Relaxed structures from a DFT study of SiCl4 adsorbed on hydroxylated tetragonal SrTiO3(001), SrO-ended, with 3.3 OH that bridge two Sr and 3.3 lattice OH per nm²

They can include metastable forms and reference structures, such as a clean host or a free molecule. Learned potentials proposed many of the starting structures, and made any amorphous part.

A slab (Cl4H16O64SiSr24Ti16), relaxed in r2SCAN+rVV10 with the first 52 atoms held:
125
Lattice="11.0046 0 0 0 11.0046 0 0 0 34" pbc="T T F"
H 7.202 3.811 5.001
H 1.052 4.454 5.002
H 1.699 9.312 5
H 6.559 9.95 5.001
O 7.132 3.881 5.954
O 1.125 4.382 5.954
O 1.627 9.383 5.953
O 6.628 9.88 5.954
H 8.071 2.937 6.75
H 2.567 8.441 6.75
H 5.689 10.823 6.749
H 0.185 5.322 6.752
O 5.189 0.32 7.47
O 8.568 2.433 7.471
O 10.689 5.822 7.472
O 3.065 7.939 7.47
Sr 2.659 0.046 7.571
O 10.838 0.168 7.592
O 2.918 2.586 7.591
Sr 0.096 2.71 7.569
Sr 5.461 2.849 7.569
Sr 2.797 5.41 7.571
Sr 8.16 5.549 7.572
O 5.336 5.67 7.591
O 8.421 8.091 7.593
Sr 5.598 8.211 7.57
Sr 10.963 8.352 7.569
Sr 8.299 10.91 7.571
O 6.912 4.096 9.231
O 1.341 4.164 9.23
O 1.41 9.598 9.231
O 6.843 9.667 9.232
Ti 10.989 0.018 9.427
O 6.875 1.38 9.446
Ti 2.769 2.735 9.428
O 9.629 4.127 9.438
Ti 5.487 5.519 9.428
O 1.373 6.882 9.445
Ti 8.273 8.237 9.431
O 4.128 9.629 9.438
Ti 5.491 0.014 9.511
O 1.373 1.379 9.488
Ti 8.268 2.739 9.513
O 4.128 4.127 9.488
Ti 10.993 5.516 9.513
O 6.875 6.882 9.488
Ti 2.765 8.243 9.513
O 9.63 9.63 9.49
O 4.135 1.363 9.721
O 9.615 1.387 9.721
O 4.112 6.889 9.72
O 9.636 6.866 9.723
Sr 2.777 0.052 11.431
Sr 5.486 2.797 11.438
O 2.545 2.875 11.426
O 8.144 2.868 11.411
O 0.16 5.378 11.419
Sr 2.779 5.444 11.433
O 5.652 5.355 11.403
Sr 8.209 5.521 11.44
Sr 5.562 8.227 11.432
Sr 10.956 8.23 11.434
O 2.579 8.432 11.45
O 8.13 8.462 11.427
O 5.62 10.838 11.419
Sr 0.028 2.764 11.463
O 0.178 10.829 11.516
Sr 8.241 10.98 11.462
O 4.106 1.357 13.137
O 9.639 6.891 13.136
O 9.66 1.34 13.244
O 4.09 6.907 13.181
O 6.863 1.397 13.309
O 9.611 4.131 13.326
O 4.119 4.153 13.272
O 6.846 6.89 13.276
Ti 2.76 8.259 13.348
Ti 0.021 10.984 13.329
Ti 5.531 0.037 13.382
Ti 8.282 2.738 13.377
Ti 2.778 2.756 13.44
Ti 5.497 5.508 13.393
Ti 10.985 5.49 13.383
O 1.361 6.887 13.446
Ti 8.249 8.229 13.441
O 1.348 1.353 13.541
O 4.116 9.632 13.458
O 9.655 9.652 13.538
O 6.91 4.098 13.574
O 1.317 4.154 13.625
O 6.851 9.69 13.626
O 1.388 9.617 13.718
O 3.037 2.74 15.226
O 5.374 5.629 15.24
O 8.268 7.976 15.227
Sr 2.776 0.121 15.274
O 8.493 2.491 15.306
Sr 5.503 2.896 15.342
Sr 2.836 5.409 15.287
Sr 8.114 5.513 15.339
Sr 5.59 8.168 15.283
Sr 10.893 8.234 15.276
O 5.281 0.397 15.353
O 10.613 5.733 15.352
Sr 0.116 2.699 15.521
O 3.022 7.963 15.46
Sr 8.306 10.877 15.532
O 10.949 0.054 15.83
H 8.041 2.962 16.111
H 0.185 5.336 16.119
H 2.534 8.476 16.122
H 5.667 10.82 16.12
O 7.188 3.83 16.939
O 1.175 4.607 16.871
O 6.387 9.824 16.875
O 1.446 9.565 17.104
Si 0.21 10.798 17.477
Cl 1.797 1.444 17.655
Cl 9.57 9.198 17.662
H 1.101 4.472 17.818
H 6.519 9.892 17.823
H 7.356 3.661 17.868
Cl 9.617 1.381 17.992
H 1.753 9.257 17.97
Cl 0.57 10.442 19.619

A slab (Cl4H16O64SiSr24Ti16), relaxed in r2SCAN+rVV10 with the first 52 atoms held:
125
Lattice="11.0046 0 0 0 11.0046 0 0 0 34" pbc="T T F"
H 7.202 3.811 5.001
H 1.052 4.454 5.002
H 1.699 9.312 5
H 6.559 9.95 5.001
O 7.132 3.881 5.954
O 1.125 4.382 5.954
O 1.627 9.383 5.953
O 6.628 9.88 5.954
H 8.071 2.937 6.75
H 2.567 8.441 6.75
H 5.689 10.823 6.749
H 0.185 5.322 6.752
O 5.189 0.32 7.47
O 8.568 2.433 7.471
O 10.689 5.822 7.472
O 3.065 7.939 7.47
Sr 2.659 0.046 7.571
O 10.838 0.168 7.592
O 2.918 2.586 7.591
Sr 0.096 2.71 7.569
Sr 5.461 2.849 7.569
Sr 2.797 5.41 7.571
Sr 8.16 5.549 7.572
O 5.336 5.67 7.591
O 8.421 8.091 7.593
Sr 5.598 8.211 7.57
Sr 10.963 8.352 7.569
Sr 8.299 10.91 7.571
O 6.912 4.096 9.231
O 1.341 4.164 9.23
O 1.41 9.598 9.231
O 6.843 9.667 9.232
Ti 10.989 0.018 9.427
O 6.875 1.38 9.446
Ti 2.769 2.735 9.428
O 9.629 4.127 9.438
Ti 5.487 5.519 9.428
O 1.373 6.882 9.445
Ti 8.273 8.237 9.431
O 4.128 9.629 9.438
Ti 5.491 0.014 9.511
O 1.373 1.379 9.488
Ti 8.268 2.739 9.513
O 4.128 4.127 9.488
Ti 10.993 5.516 9.513
O 6.875 6.882 9.488
Ti 2.765 8.243 9.513
O 9.63 9.63 9.49
O 4.135 1.363 9.721
O 9.615 1.387 9.721
O 4.112 6.889 9.72
O 9.636 6.866 9.723
Sr 2.688 0.018 11.44
Sr 8.316 0.005 11.434
Sr 0.054 2.713 11.446
Sr 5.455 2.826 11.449
O 2.61 2.901 11.434
O 8.109 2.893 11.428
O 0.124 5.336 11.415
O 5.666 5.351 11.436
Sr 2.78 5.479 11.432
Sr 8.203 5.517 11.433
Sr 5.478 8.215 11.42
Sr 0.034 8.307 11.438
O 2.649 8.424 11.392
O 0.11 10.858 11.435
O 8.068 8.428 11.471
O 5.658 10.813 11.453
O 4.159 6.928 13.122
O 4.18 1.367 13.179
O 9.657 1.41 13.22
O 9.659 6.922 13.169
Ti 5.494 0.018 13.339
Ti 10.97 5.518 13.341
O 1.391 6.826 13.316
Ti 8.211 8.266 13.323
Ti 10.995 0.004 13.447
O 1.401 1.348 13.357
O 6.948 1.312 13.358
Ti 2.747 2.765 13.435
Ti 8.248 2.764 13.355
O 4.087 4.16 13.377
O 9.574 4.171 13.369
O 6.929 6.828 13.406
O 9.566 9.656 13.43
Ti 5.451 5.557 13.455
Ti 2.731 8.221 13.46
O 1.364 9.58 13.528
O 4.13 9.679 13.535
O 6.859 4.041 13.647
O 1.302 4.117 13.626
O 6.838 9.563 13.712
Sr 8.245 0.038 15.246
Sr 2.711 0.058 15.245
O 10.969 0.077 15.318
O 2.908 2.578 15.268
Sr 0.106 2.652 15.334
Sr 2.7 5.422 15.34
Sr 8.175 5.482 15.297
O 5.267 5.695 15.287
O 10.729 5.783 15.341
O 2.839 7.979 15.274
Sr 10.981 8.303 15.307
O 5.536 0.413 15.42
O 8.573 2.514 15.38
Sr 5.416 2.915 15.375
O 8.517 7.952 15.397
Sr 5.358 8.249 15.406
H 8.053 2.966 16.128
H 0.183 5.263 16.094
H 8.031 8.428 16.106
H 5.331 10.935 16.241
H 2.187 8.023 16.762
O 7.127 3.897 16.918
O 1.041 4.321 16.9
O 7.073 9.376 16.997
O 1.431 7.878 17.4
Cl 3.907 9.951 17.605
H 0.975 4.516 17.836
H 7.184 3.812 17.871
H 1.68 8.381 18.183
Si 7.663 9.754 18.398
Cl 7.909 0.81 18.453
Cl 9.59 9.001 18.55
Cl 6.656 9.167 20.048

A slab (Cl4H16O64SiSr24Ti16), relaxed in r2SCAN+rVV10 with the first 52 atoms held:
125
Lattice="11.0046 0 0 0 11.0046 0 0 0 34" pbc="T T F"
H 7.202 3.811 5.001
H 1.052 4.454 5.002
H 1.699 9.312 5
H 6.559 9.95 5.001
O 7.132 3.881 5.954
O 1.125 4.382 5.954
O 1.627 9.383 5.953
O 6.628 9.88 5.954
H 8.071 2.937 6.75
H 2.567 8.441 6.75
H 5.689 10.823 6.749
H 0.185 5.322 6.752
O 5.189 0.32 7.47
O 8.568 2.433 7.471
O 10.689 5.822 7.472
O 3.065 7.939 7.47
Sr 2.659 0.046 7.571
O 10.838 0.168 7.592
O 2.918 2.586 7.591
Sr 0.096 2.71 7.569
Sr 5.461 2.849 7.569
Sr 2.797 5.41 7.571
Sr 8.16 5.549 7.572
O 5.336 5.67 7.591
O 8.421 8.091 7.593
Sr 5.598 8.211 7.57
Sr 10.963 8.352 7.569
Sr 8.299 10.91 7.571
O 6.912 4.096 9.231
O 1.341 4.164 9.23
O 1.41 9.598 9.231
O 6.843 9.667 9.232
Ti 10.989 0.018 9.427
O 6.875 1.38 9.446
Ti 2.769 2.735 9.428
O 9.629 4.127 9.438
Ti 5.487 5.519 9.428
O 1.373 6.882 9.445
Ti 8.273 8.237 9.431
O 4.128 9.629 9.438
Ti 5.491 0.014 9.511
O 1.373 1.379 9.488
Ti 8.268 2.739 9.513
O 4.128 4.127 9.488
Ti 10.993 5.516 9.513
O 6.875 6.882 9.488
Ti 2.765 8.243 9.513
O 9.63 9.63 9.49
O 4.135 1.363 9.721
O 9.615 1.387 9.721
O 4.112 6.889 9.72
O 9.636 6.866 9.723
Sr 2.752 0.052 11.44
Sr 5.474 2.798 11.438
O 2.558 2.869 11.441
O 8.121 2.871 11.425
O 5.679 5.339 11.413
O 0.161 5.371 11.421
Sr 2.772 5.444 11.437
Sr 8.204 5.524 11.434
Sr 5.549 8.231 11.43
Sr 10.961 8.258 11.428
O 2.577 8.424 11.431
O 8.101 8.434 11.417
O 5.643 10.871 11.421
Sr 8.239 10.972 11.445
Sr 0.033 2.757 11.452
O 0.21 10.858 11.494
O 4.115 1.355 13.146
O 4.102 6.874 13.117
O 9.621 6.86 13.123
O 9.634 1.328 13.181
Ti 10.993 0.012 13.337
O 4.156 4.121 13.314
O 6.868 6.892 13.329
Ti 5.467 0.025 13.359
O 6.872 1.384 13.408
Ti 8.265 2.757 13.371
O 9.659 4.094 13.354
Ti 5.464 5.545 13.397
Ti 10.986 5.522 13.374
O 1.348 6.915 13.439
Ti 8.254 8.242 13.414
Ti 2.747 8.28 13.354
O 4.157 9.617 13.374
O 9.67 9.608 13.365
Ti 2.769 2.765 13.465
O 1.336 1.374 13.561
O 6.95 4.097 13.61
O 1.37 4.193 13.627
O 6.855 9.678 13.605
O 1.443 9.633 13.704
O 5.383 5.658 15.244
O 8.372 8.089 15.249
O 3.018 2.694 15.262
Sr 5.493 2.88 15.312
Sr 2.86 5.438 15.334
Sr 8.113 5.564 15.321
O 10.613 5.759 15.343
O 3.139 7.956 15.334
Sr 5.624 8.206 15.305
Sr 10.892 8.298 15.285
Sr 8.201 10.914 15.322
O 5.196 0.327 15.383
O 8.572 2.451 15.369
Sr 0.114 2.828 15.416
O 10.664 10.91 15.445
Sr 2.672 0.146 15.456
H 2.621 8.406 16.043
H 8.084 2.95 16.112
H 0.182 5.38 16.122
H 5.655 10.815 16.133
H 0.066 0.194 16.291
O 1.16 4.619 16.846
O 7.168 3.864 16.91
O 6.548 9.875 16.914
O 1.667 9.234 17
Cl 1.077 1.348 17.677
H 1.133 4.451 17.789
H 7.254 3.786 17.861
H 6.505 9.912 17.871
Si 1.552 8.546 18.405
Cl 10.697 7.618 18.496
Cl 2.961 7.036 18.593
Cl 1.743 9.699 20.053

A slab (Cl4H16O64SiSr24Ti16), relaxed in r2SCAN+rVV10 with the first 52 atoms held:
125
Lattice="11.0046 0 0 0 11.0046 0 0 0 34" pbc="T T F"
H 7.202 3.811 5.001
H 1.052 4.454 5.002
H 1.699 9.312 5
H 6.559 9.95 5.001
O 7.132 3.881 5.954
O 1.125 4.382 5.954
O 1.627 9.383 5.953
O 6.628 9.88 5.954
H 8.071 2.937 6.75
H 2.567 8.441 6.75
H 5.689 10.823 6.749
H 0.185 5.322 6.752
O 5.189 0.32 7.47
O 8.568 2.433 7.471
O 10.689 5.822 7.472
O 3.065 7.939 7.47
Sr 2.659 0.046 7.571
O 10.838 0.168 7.592
O 2.918 2.586 7.591
Sr 0.096 2.71 7.569
Sr 5.461 2.849 7.569
Sr 2.797 5.41 7.571
Sr 8.16 5.549 7.572
O 5.336 5.67 7.591
O 8.421 8.091 7.593
Sr 5.598 8.211 7.57
Sr 10.963 8.352 7.569
Sr 8.299 10.91 7.571
O 6.912 4.096 9.231
O 1.341 4.164 9.23
O 1.41 9.598 9.231
O 6.843 9.667 9.232
Ti 10.989 0.018 9.427
O 6.875 1.38 9.446
Ti 2.769 2.735 9.428
O 9.629 4.127 9.438
Ti 5.487 5.519 9.428
O 1.373 6.882 9.445
Ti 8.273 8.237 9.431
O 4.128 9.629 9.438
Ti 5.491 0.014 9.511
O 1.373 1.379 9.488
Ti 8.268 2.739 9.513
O 4.128 4.127 9.488
Ti 10.993 5.516 9.513
O 6.875 6.882 9.488
Ti 2.765 8.243 9.513
O 9.63 9.63 9.49
O 4.135 1.363 9.721
O 9.615 1.387 9.721
O 4.112 6.889 9.72
O 9.636 6.866 9.723
Sr 2.704 0.023 11.432
Sr 0.049 2.729 11.432
Sr 5.482 2.811 11.435
O 2.573 2.919 11.413
O 8.093 2.887 11.421
O 0.134 5.387 11.425
O 5.694 5.39 11.441
Sr 2.78 5.457 11.439
Sr 5.502 8.203 11.437
Sr 0.015 8.289 11.444
O 2.611 8.393 11.421
O 0.151 10.83 11.417
O 5.677 10.84 11.432
Sr 8.298 11.001 11.429
Sr 8.22 5.498 11.453
O 8.042 8.404 11.494
O 4.154 1.39 13.117
O 9.641 1.404 13.125
O 4.143 6.909 13.148
O 9.628 6.937 13.181
O 1.387 1.364 13.329
O 4.093 4.142 13.314
Ti 8.267 8.243 13.338
Ti 0 0.012 13.414
O 6.911 1.343 13.439
Ti 2.791 2.709 13.395
Ti 8.265 2.725 13.373
O 9.595 4.172 13.353
Ti 10.987 5.491 13.371
O 1.387 6.874 13.407
Ti 2.781 8.222 13.36
O 4.092 9.653 13.374
O 9.583 9.66 13.364
Ti 5.5 10.971 13.353
Ti 5.486 5.489 13.466
O 6.88 4.065 13.627
O 1.301 4.161 13.61
O 6.921 6.882 13.563
O 1.395 9.584 13.604
O 6.807 9.629 13.705
O 10.884 0.168 15.249
O 2.869 2.6 15.244
Sr 2.631 0.049 15.304
O 5.117 0.305 15.333
O 8.648 2.506 15.343
Sr 0.142 2.689 15.321
Sr 5.39 2.817 15.332
Sr 2.758 5.374 15.313
O 5.234 5.564 15.262
Sr 0.052 8.348 15.323
Sr 8.364 10.965 15.287
Sr 8.142 5.419 15.416
O 10.688 5.809 15.368
O 3.058 7.931 15.384
O 8.593 8.356 15.445
Sr 5.583 8.106 15.457
H 5.631 10.854 16.043
H 8.07 2.877 16.124
H 0.168 5.306 16.11
H 2.598 8.448 16.134
H 8.19 8.062 16.29
O 7.089 3.627 16.846
O 1.08 4.392 16.91
O 1.704 9.386 16.915
O 6.577 10.022 17.001
Cl 7.187 6.904 17.675
H 7.125 3.796 17.788
H 0.991 4.474 17.861
H 1.75 9.352 17.872
Si 6.684 10.717 18.404
Cl 8.529 0.67 18.487
Cl 5.253 1.202 18.59
Cl 6.515 9.564 20.054
